Relaxed surfaces of Sc7Zr11B34HgBi (P3m1)

Miller indices refer to the conventional cell with roughly a = 3.2 Å, c = 68.1 Å. A slab's termination, or an adsorbate's site, needn't be the most stable one. Unless it was free, the lattice is the bulk crystal's, which may come from another functional.

A (10-12) slab (136 B, 4 Bi, 4 Hg, 28 Sc and 44 Zr atoms), relaxed in r2SCAN with the first 138 atoms held:
216
Lattice="3.1692 0 0 0 68.3184 0 0 0 30.5506" pbc="T T F"
B 1.585 18.01 11.715
Zr 1.585 41.085 11.74
B 0 53.531 11.825
Zr 0 9.11 11.916
B 0 32.211 11.942
B 1.585 21.553 12.001
Sc 1.585 44.622 12.025
Sc 0 12.645 12.201
B 0 35.71 12.224
B 1.585 25.051 12.283
Zr 1.585 48.156 12.31
B 1.585 3.728 12.4
B 0 60.605 12.395
Zr 0 16.177 12.486
B 0 39.254 12.51
B 1.585 28.595 12.569
Zr 1.585 51.672 12.593
B 1.585 7.281 12.686
Zr 0 19.694 12.769
B 0 42.797 12.796
B 1.585 32.138 12.854
Sc 1.585 55.215 12.879
B 1.585 10.82 12.972
Sc 0 23.229 13.054
B 1.585 35.637 13.136
B 0 46.297 13.078
Zr 1.585 58.746 13.163
B 0 3.64 13.311
B 1.585 14.319 13.254
Zr 0 26.763 13.339
B 1.585 39.18 13.422
B 0 49.841 13.363
Sc 1.585 62.177 13.44
B 1.585 17.863 13.539
B 0 7.205 13.598
Zr 0 30.279 13.622
B 0 53.385 13.649
B 1.585 42.724 13.708
B 1.585 21.405 13.825
B 0 10.745 13.883
Sc 0 33.814 13.907
B 0 56.887 13.931
B 1.585 46.223 13.99
Sc 1.585 1.925 14.09
B 1.585 24.904 14.107
B 0 14.245 14.165
Zr 0 37.349 14.192
B 0 60.449 14.219
B 1.585 49.768 14.275
Zr 1.585 5.366 14.368
B 1.585 28.448 14.392
B 0 17.789 14.451
Zr 0 40.865 14.476
Hg 0 64.516 14.546
B 1.585 53.311 14.561
Zr 1.585 8.89 14.652
B 0 21.332 14.737
B 1.585 31.991 14.678
Sc 0 44.402 14.761
B 1.585 56.813 14.843
Bi 0 67.598 14.795
Sc 1.585 12.424 14.937
B 0 24.831 15.019
B 1.585 35.49 14.96
Zr 0 47.936 15.046
B 0 3.507 15.136
B 1.585 60.385 15.131
Zr 1.585 15.957 15.221
B 1.585 39.033 15.246
B 0 28.374 15.304
Zr 0 51.451 15.329
B 0 7.06 15.422
Zr 1.585 19.473 15.505
B 1.585 42.577 15.531
B 0 31.917 15.59
Sc 0 54.994 15.615
B 0 10.6 15.707
Sc 1.585 23.008 15.79
B 1.585 46.076 15.813
B 0 35.416 15.872
Zr 0 58.526 15.899
B 1.585 3.419 16.046
B 0 14.098 15.989
Zr 1.585 26.543 16.075
B 1.585 49.621 16.099
B 0 38.96 16.158
Sc 0 61.956 16.176
B 1.585 6.984 16.334
B 0 17.642 16.275
Zr 1.585 30.058 16.358
B 0 42.503 16.443
B 1.585 53.164 16.385
B 1.585 10.525 16.619
B 0 21.185 16.561
Sc 1.585 33.593 16.643
B 0 46.002 16.725
B 1.585 56.666 16.667
Sc 0 1.705 16.826
B 0 24.684 16.843
B 1.585 14.024 16.901
Zr 1.585 37.129 16.928
B 0 49.547 17.011
B 1.585 60.228 16.954
Zr 0 5.145 17.103
B 0 28.227 17.128
B 1.585 17.569 17.187
Zr 1.585 40.644 17.211
B 0 53.09 17.297
Hg 1.585 64.296 17.282
Zr 0 8.669 17.387
B 0 31.77 17.414
B 1.585 21.112 17.473
Sc 1.585 44.181 17.496
Bi 1.585 67.377 17.531
B 0 56.593 17.579
Sc 0 12.204 17.672
B 0 35.269 17.696
B 1.585 24.61 17.755
Zr 1.585 47.715 17.781
B 1.585 3.286 17.871
B 0 60.164 17.867
Zr 0 15.736 17.957
B 1.585 28.154 18.04
B 0 38.813 17.982
Zr 1.585 51.231 18.065
B 1.585 6.84 18.158
Zr 0 19.253 18.241
B 1.585 31.697 18.326
B 0 42.356 18.267
Sc 1.585 54.774 18.35
Sc 0 22.788 18.525
B 0 45.856 18.549
B 1.585 35.196 18.608
Zr 1.585 58.305 18.635
B 1.585 13.878 18.725
B 0 3.199 18.782
Zr 0 26.322 18.81
B 0 49.4 18.835
B 1.585 11.199 7.892
B 0 11.155 8.347
B 1.585 18.205 8.401
B 1.585 21.88 8.734
B 0 18.15 8.9
Zr 1.585 9.191 9.202
B 0 21.848 9.221
Sc 1.585 12.903 9.524
B 1.585 32.397 9.591
Zr 1.585 16.323 9.804
B 0 7.563 10.046
Zr 1.585 19.903 10.023
B 0 32.351 10.065
B 0 11.017 10.231
Sc 1.585 23.541 10.382
B 1.585 42.979 10.395
B 0 14.517 10.584
Zr 1.585 26.966 10.701
B 1.585 7.366 10.823
B 0 18.048 10.798
Zr 1.585 30.456 10.92
B 0 42.936 10.893
B 1.585 10.936 11.131
B 0 21.659 11.1
Sc 1.585 34.085 11.215
B 1.585 53.567 11.283
B 0 25.161 11.417
B 1.585 14.458 11.458
Zr 0 5.505 11.639
Zr 1.585 37.548 11.552
B 0 28.634 11.678
B 1.585 60.629 11.844
B 1.585 38.775 18.899
Sc 1.585 61.766 18.939
B 0 6.626 18.98
Zr 0 29.891 19.049
B 1.585 42.291 19.12
B 0 52.951 19.091
B 0 13.843 19.27
Sc 0 33.3 19.318
B 0 56.453 19.408
B 1.585 45.753 19.452
Sc 1.585 1.412 19.569
B 1.585 24.436 19.657
Zr 0 36.93 19.676
B 0 60.032 19.699
Zr 1.585 4.959 19.833
B 1.585 49.363 19.752
B 1.585 28.07 19.942
Zr 0 40.491 19.901
B 1.585 52.887 19.965
Hg 0 64.093 20.089
B 0 24.421 20.165
Sc 0 43.88 20.164
B 1.585 56.376 20.308
B 0 28.005 20.445
B 1.585 34.991 20.485
Zr 0 47.512 20.527
B 0 3.066 20.593
B 1.585 59.996 20.586
Zr 0 51.087 20.745
Bi 0 67.153 20.742
B 1.585 38.671 20.802
B 0 34.96 20.974
Sc 0 54.503 21.019
B 0 38.615 21.304
B 1.585 45.567 21.332
Zr 0 58.13 21.324
B 1.585 2.897 21.36
B 1.585 49.262 21.652
Sc 0 61.522 21.661
B 0 45.537 21.82
B 0 49.207 22.151
B 1.585 56.233 22.189
Sc 0 1.628 22.532
B 0 56.195 22.659
Hg 1.585 63.868 23.005
Bi 1.585 67.483 23.822

A (10-14) slab (136 B, 4 Bi, 4 Hg, 28 Sc and 44 Zr atoms), relaxed in r2SCAN with the first 134 atoms held:
216
Lattice="3.1692 0 0 0 68.9768 0 0 0 30.3585" pbc="T T F"
Zr 0 40.038 11.731
B 1.585 34.641 11.788
Zr 1.585 57.967 11.841
B 0 52.584 11.9
B 1.585 2.309 12.135
Zr 0 7.713 12.08
B 0 31.03 12.132
B 0 20.255 12.248
Zr 1.585 25.634 12.189
B 1.585 48.929 12.238
Sc 0 43.541 12.296
B 1.585 38.151 12.354
Sc 1.585 61.365 12.389
B 0 56.052 12.459
Sc 0 11.214 12.644
B 1.585 16.6 12.586
B 1.585 5.828 12.703
B 0 34.496 12.691
B 0 23.72 12.807
Zr 1.585 29.116 12.75
B 1.585 52.438 12.803
B 1.585 41.661 12.919
Zr 0 47.041 12.86
B 0 2.149 13.036
B 0 59.581 13.028
Zr 0 14.713 13.208
B 1.585 20.109 13.152
B 1.585 9.333 13.268
Sc 1.585 32.618 13.315
B 0 38.005 13.257
B 0 27.23 13.373
Zr 0 50.523 13.421
B 1.585 55.907 13.363
B 1.585 45.127 13.478
B 0 5.68 13.605
Sc 1.585 0.378 13.677
B 1.585 23.574 13.71
Hg 0 63.609 13.678
B 1.585 12.799 13.826
Zr 0 18.195 13.77
B 0 41.515 13.823
B 0 30.739 13.939
Zr 1.585 36.119 13.879
B 1.585 59.444 13.933
B 1.585 48.638 14.044
Sc 0 54.032 13.987
Zr 1.585 3.786 14.227
B 0 9.187 14.171
Bi 0 66.661 14.17
Sc 0 21.696 14.334
B 1.585 27.084 14.276
B 1.585 16.309 14.392
Zr 1.585 39.601 14.441
B 0 44.981 14.381
B 0 34.205 14.497
B 1.585 52.147 14.61
Zr 0 57.53 14.551
B 0 12.653 14.73
B 0 1.872 14.845
Zr 1.585 7.276 14.789
B 1.585 30.593 14.842
Zr 0 25.197 14.899
B 0 48.492 14.947
B 1.585 19.818 14.958
Sc 1.585 43.104 15.005
B 0 37.714 15.063
Sc 0 60.928 15.099
B 1.585 55.616 15.169
B 0 16.163 15.296
B 0 5.391 15.412
Sc 1.585 10.777 15.354
B 1.585 34.059 15.401
B 1.585 23.283 15.517
Zr 0 28.679 15.46
B 0 52.001 15.513
B 0 41.224 15.629
Zr 1.585 46.605 15.57
B 1.585 1.712 15.746
B 1.585 59.144 15.738
Zr 1.585 14.276 15.918
B 0 19.672 15.861
B 0 8.897 15.977
Sc 0 32.181 16.024
B 1.585 37.569 15.966
B 1.585 26.793 16.083
Zr 1.585 50.087 16.131
B 0 55.47 16.072
B 0 44.69 16.188
B 1.585 5.243 16.315
B 0 23.137 16.42
Hg 1.585 63.172 16.387
Sc 0 68.918 16.387
B 0 12.362 16.536
Zr 1.585 17.758 16.479
B 1.585 41.078 16.532
B 1.585 30.302 16.648
Zr 0 35.682 16.589
B 0 59.008 16.643
Sc 1.585 53.596 16.697
B 0 48.201 16.754
Zr 0 3.349 16.936
B 1.585 8.75 16.88
Bi 1.585 66.224 16.879
Sc 1.585 21.26 17.044
B 0 26.647 16.986
B 0 15.872 17.102
B 1.585 44.544 17.091
B 1.585 33.768 17.207
Zr 0 39.164 17.15
B 0 51.71 17.32
Zr 1.585 57.094 17.261
B 1.585 12.216 17.439
Zr 0 6.839 17.499
B 1.585 1.435 17.555
Zr 1.585 24.76 17.608
B 0 30.157 17.551
B 0 19.381 17.668
Sc 0 42.667 17.715
B 1.585 48.055 17.657
B 1.585 37.278 17.773
Sc 1.585 60.491 17.808
B 0 55.179 17.879
B 1.585 15.726 18.005
B 1.585 4.954 18.122
Sc 0 10.34 18.063
B 0 33.622 18.11
B 0 22.846 18.226
Zr 1.585 28.242 18.17
B 1.585 51.564 18.223
Zr 0 46.168 18.279
B 0 58.707 18.448
B 0 1.275 18.455
Zr 0 13.839 18.628
B 1.585 19.235 18.571
B 1.585 42.464 7.884
B 0 42.383 8.337
B 0 31.532 8.902
Zr 1.585 40.362 9.034
B 1.585 31.454 9.357
Sc 1.585 44.028 9.645
B 1.585 52.954 9.573
B 0 38.655 9.742
B 1.585 20.608 9.92
B 0 52.871 10.039
Zr 0 29.44 10.057
B 0 42.085 10.205
Zr 1.585 47.451 10.245
B 0 20.532 10.376
B 1.585 38.407 10.495
B 1.585 59.948 10.645
Sc 0 33.11 10.655
Zr 1.585 50.911 10.74
B 1.585 27.733 10.76
B 0 45.592 10.815
B 0 9.725 10.88
Zr 1.585 18.514 11.08
B 1.585 41.932 11.095
B 0 59.864 11.142
B 1.585 31.164 11.231
Zr 0 36.573 11.198
Sc 1.585 54.517 11.329
B 1.585 9.637 11.357
B 0 49.034 11.352
B 0 27.482 11.514
Sc 1.585 22.185 11.673
B 1.585 45.444 11.686
B 0 16.82 11.799
B 0 37.056 18.56
B 1.585 8.442 18.667
Sc 1.585 31.691 18.685
B 0 26.394 18.844
Zr 0 49.71 18.801
B 1.585 55.036 18.774
B 0 4.807 19.023
B 1.585 44.218 18.975
B 1.585 22.713 19.128
Hg 0 62.714 19.148
Zr 0 17.305 19.159
Sc 1.585 68.452 19.156
B 1.585 11.946 19.264
Zr 1.585 35.363 19.278
Sc 0 53.114 19.349
B 1.585 58.619 19.333
B 0 8.295 19.536
B 0 44.165 19.481
B 1.585 47.82 19.548
Zr 1.585 2.901 19.601
B 1.585 26.144 19.598
Sc 0 20.767 19.704
B 1.585 15.471 19.866
Zr 0 56.7 19.925
B 0 33.344 19.983
B 0 47.718 20.043
Bi 0 65.734 19.971
Zr 1.585 6.374 20.176
B 0 11.793 20.153
B 0 1.051 20.3
Zr 0 24.437 20.302
B 1.585 33.269 20.438
Sc 0 60.056 20.522
B 0 15.222 20.619
B 1.585 54.749 20.643
Sc 1.585 9.834 20.708
B 0 4.529 20.882
B 1.585 22.422 21.001
B 0 54.674 21.11
B 1.585 0.872 21.161
Zr 1.585 13.513 21.326
B 0 22.344 21.456
B 1.585 4.252 21.626
B 0 11.49 22.02
Hg 1.585 62.313 22.039
Sc 0 68.167 21.997
Zr 0 2.569 22.28
B 1.585 11.406 22.47
Bi 1.585 65.659 23.099
